Relaxed crystal structures

Y12Co6Pb (Im-3), relaxed in r2SCAN:
{"group": "Im-3", "cell": {"a": 9.744}, "sites": [["Y", "24g", 0, 0.1935, 0.3032], ["Co", "12e", 0.1105, 0, 0.5], ["Pb", "2a", 0, 0, 0]]}

YCoSi2 (Cmcm), relaxed in r2SCAN:
{"group": "Cmcm", "cell": {"a": 3.814, "b": 10.569, "c": 6.311}, "sites": [["Y", "4c", 0, 0.062, 0.25], ["Co", "4c", 0, 0.7926, 0.25], ["Si", "8f", 0, 0.3316, 0.0541]]}

YCo2B2 (Fddd), relaxed in r2SCAN:
{"group": "Fddd", "origin": 2, "cell": {"a": 5.596, "b": 8.653, "c": 9.819}, "sites": [["Y", "8a", 0.125, 0.125, 0.125], ["Co", "16g", 0.125, 0.125, 0.4983], ["B", "16f", 0.125, 0.4455, 0.125]]}
